Relaxed surfaces of Tc2LiCrO6 (R3)

Miller indices refer to the conventional cell with roughly a = 5.0 Å, c = 14.0 Å. A slab's termination, or an adsorbate's site, needn't be the most stable one. Unless it was free, the lattice is the bulk crystal's, which may come from another functional.

A (01-12) slab (3 Cr, 3 Li, 18 O and 6 Tc atoms, net moment 9 μB), relaxed in r2SCAN+U with the first 10 atoms held:
30
Lattice="4.9952 0 0 0 5.528 0 0 0 24.2015" pbc="T T F"
O 3.348 1.445 10.911
O 4.185 4.197 10.991
Cr 0 2.364 11.388
Tc 2.498 5.184 11.422
O 0.887 0.757 12.035
O 1.526 3.55 12.05
Tc 0 4.672 12.799
Li 2.498 2.121 12.929
O 4.279 2.818 13.247
O 3.259 5.517 13.291
O 1.828 0.804 7.22
O 1.069 3.533 7.192
Cr 2.548 4.538 7.801
Tc 0.37 1.93 7.878
O 4.119 0.313 8.318
O 3.575 2.931 8.253
Tc 2.561 1.378 9.023
Li 0.013 4.424 9.284
O 1.817 5.073 9.504
O 0.899 2.341 9.668
O 1.597 1.833 14.55
O 0.819 4.655 14.571
Cr 2.448 0.052 15.125
Tc 4.987 2.892 15.223
O 3.312 3.96 15.787
O 3.871 1.356 15.858
Tc 2.1 2.381 16.311
Li 4.929 5.305 16.746
O 1.641 0.612 16.826
O 0.606 3.359 17.017

A (10-11) slab (3 Cr, 3 Li, 18 O and 6 Tc atoms, net moment 9 μB), relaxed in r2SCAN+U with the first 12 atoms held:
30
Lattice="4.9952 0 0 -2.4976 4.9316 0 0 0 26.3293" pbc="T T F"
O 0.85 2.948 10.835
O 4.279 0.676 11.357
Li 0 4.907 11.668
O -1.611 3.333 12.096
Tc 0 2.145 12.513
O 1.688 1.168 12.966
O 0.761 3.764 13.504
Tc 2.498 2.836 13.81
O 4.024 1.53 14.152
Cr 2.498 0.249 14.601
O -1.648 4.213 14.972
O 1.781 1.941 15.494
O 2.245 0.302 7.008
Li 1.157 3.973 7.297
O 0.83 2.303 8
Tc 2.251 1.063 8.573
O 1.586 4.926 8.861
O 3.305 2.517 9.261
Tc 0.084 1.554 9.617
O 1.523 0.204 10.083
Cr 2.442 3.925 10.46
Li 0.003 1.252 15.704
O 1 4.638 16.171
Tc 2.524 3.37 16.728
O -0.712 2.457 17.086
O -1.473 4.769 17.805
Tc 0.436 4.073 17.909
O 1.649 2.611 18.385
Cr 0.068 1.379 18.483
O 3.545 0.411 19.08

A (0001) slab (6 Cr, 6 Li, 36 O and 12 Tc atoms, net moment 18 μB), relaxed in r2SCAN+U with the first 24 atoms held:
60
Lattice="4.9952 0 0 0 8.652 0 0 0 27.9915" pbc="T T F"
Cr 0 0 11.339
Cr 2.498 4.326 11.339
Li 0 2.884 11.936
Li 2.498 7.21 11.936
O 1.526 0.054 12.696
O 4.185 1.295 12.696
O 1.781 2.977 12.696
O 4.024 4.38 12.696
O 1.688 5.621 12.696
O 4.279 7.303 12.696
Tc 2.498 1.442 13.763
Tc 0 5.768 13.763
Tc 0 0 14.045
Tc 2.498 4.326 14.045
O 3.259 0.021 15.022
O 0.887 1.493 15.022
O 3.348 2.811 15.022
O 0.761 4.347 15.022
O 3.384 5.819 15.022
O 0.85 7.137 15.022
Cr 0 2.884 16.055
Cr 2.498 7.21 16.055
Li 2.498 1.442 16.652
Li 0 5.768 16.652
Li 4.863 8.623 7.451
Li 2.553 4.524 7.631
O 1.655 0.095 7.93
O 1.684 2.871 7.98
O 4.362 4.307 8.054
O 1.527 6.027 8.107
O 4.136 1.506 8.232
O 4.017 7.155 8.242
Tc 0.173 2.837 9.041
Tc 2.378 7.48 9.075
Tc 4.94 5.739 9.245
Tc 2.416 1.442 9.258
O 3.365 2.914 10.244
O 0.801 4.201 10.322
O 3.208 5.857 10.291
O 0.895 7.275 10.311
O 3.284 0.039 10.416
O 0.805 1.452 10.398
O 1.669 2.973 17.23
O 1.601 8.564 17.341
O 4.261 4.2 17.476
O 1.731 5.848 17.49
O 3.927 7.299 17.469
O 4.378 1.621 17.561
Tc 2.489 4.326 18.528
Tc 4.989 8.564 18.564
Tc 0.369 2.982 18.723
Tc 2.27 7.369 18.765
O 3.263 0.17 19.692
O 3.113 5.859 19.681
O 0.748 1.335 19.766
O 0.636 7.064 19.822
O 3.793 3.362 19.88
Cr 2.514 1.89 20.225
O 1.359 3.974 20.176
Cr 4.841 5.265 20.152

A (02-21) slab (6 Cr, 6 Li, 36 O and 12 Tc atoms, net moment 18.6 μB), relaxed in r2SCAN+U with the first 22 atoms held:
60
Lattice="4.9952 0 0 -2.4976 9.5417 0 0 0 26.7536" pbc="T T F"
O 1.781 0.741 10.981
O 3.348 3.014 11.496
Cr 0 4.047 11.581
O 1.526 5.397 11.732
Tc 0 6.721 11.99
O -1.737 7.691 12.116
O 4.185 0.486 12.644
Tc 2.498 1.563 12.66
O 0.887 2.815 12.799
Li 2.498 4.419 13.096
O -0.716 5.185 13.119
O 0.85 7.458 13.634
Cr 2.498 8.491 13.719
O 1.526 0.299 13.87
Tc 0 1.624 14.128
O 3.259 2.593 14.254
O 1.688 4.93 14.782
Tc 0 6.007 14.798
O -1.611 7.259 14.937
Li 0 8.863 15.234
O 4.279 0.087 15.257
O 0.85 2.361 15.773
O 3.206 6.211 6.937
O 0.897 3.401 7.169
Cr 2.511 4.393 7.201
O 1.022 8.344 7.842
Tc 2.395 7.263 8.191
O 1.845 1.043 8.304
Tc 0.315 2.242 8.499
O 3.556 3.327 8.478
Li -0.064 4.912 8.876
O 1.656 5.693 8.943
O -1.519 8.141 9.448
Cr 0.147 9.165 9.443
O 4.1 0.982 9.632
Tc 2.516 2.226 9.802
O 0.833 3.328 10.005
O -0.783 5.55 10.496
Tc 2.515 6.655 10.527
O 0.908 7.939 10.71
Li -2.464 9.495 11.014
Cr 2.486 3.386 15.829
O -0.976 4.723 16.048
Tc 2.486 6.05 16.252
O 0.759 7.047 16.417
O -0.845 9.309 16.831
Tc 0.018 0.973 16.989
O 3.332 2.184 17.108
O 1.572 4.561 17.341
Li -0.128 3.634 17.478
O -1.669 7.003 17.825
Cr 0.035 7.917 18.059
Tc 2.121 0.959 18.245
O 1.393 9.403 18.208
O 0.609 2.098 18.505
Tc 2.333 5.616 18.712
O 1.15 6.867 19.384
O -0.821 9.064 19.425
Li 2.369 8.52 19.578
O 3.339 4.723 19.743
